Relaxed crystal structures

Tb5AsSe5 (C2/m), relaxed in r2SCAN+rVV10:
{"group": "C2/m", "cell": {"a": 12.863, "b": 5.748, "c": 8.109, "beta": 108.31}, "sites": [["Tb", "2a", 0, 0, 0], ["Tb", "4i", 0.3378, 0, 0.6677], ["Tb", "4i", 0.3395, 0, 0.1713], ["As", "2b", 0, 0.5, 0], ["Se", "2d", 0, 0.5, 0.5], ["Se", "4i", 0.167, 0, 0.3352], ["Se", "4i", 0.1683, 0, 0.8338]]}

Tb5BiTe5 (C2/m), relaxed in r2SCAN+rVV10:
{"group": "C2/m", "cell": {"a": 13.726, "b": 6.18, "c": 8.689, "beta": 108.27}, "sites": [["Tb", "2a", 0, 0, 0], ["Tb", "4i", 0.3345, 0, 0.171], ["Tb", "4i", 0.3356, 0, 0.6643], ["Bi", "2b", 0, 0.5, 0], ["Te", "2d", 0, 0.5, 0.5], ["Te", "4i", 0.1626, 0, 0.3377], ["Te", "4i", 0.1657, 0, 0.829]]}

Tb5Te6 (C2/m), relaxed in r2SCAN+rVV10:
{"group": "C2/m", "cell": {"a": 13.671, "b": 6.146, "c": 8.632, "beta": 108.24}, "sites": [["Tb", "2a", 0, 0, 0], ["Tb", "4i", 0.3355, 0, 0.1714], ["Tb", "4i", 0.3358, 0, 0.6642], ["Te", "2b", 0, 0.5, 0], ["Te", "2d", 0, 0.5, 0.5], ["Te", "4i", 0.1621, 0, 0.3377], ["Te", "4i", 0.1658, 0, 0.8285]]}

Sc5GeSe5 (C2/m), relaxed in r2SCAN+rVV10:
{"group": "C2/m", "cell": {"a": 12.158, "b": 5.435, "c": 7.665, "beta": 108.4}, "sites": [["Sc", "2a", 0, 0, 0], ["Sc", "4i", 0.3381, 0, 0.6694], ["Sc", "4i", 0.34, 0, 0.1704], ["Ge", "2b", 0, 0.5, 0], ["Se", "2d", 0, 0.5, 0.5], ["Se", "4i", 0.169, 0, 0.3347], ["Se", "4i", 0.1689, 0, 0.8349]]}
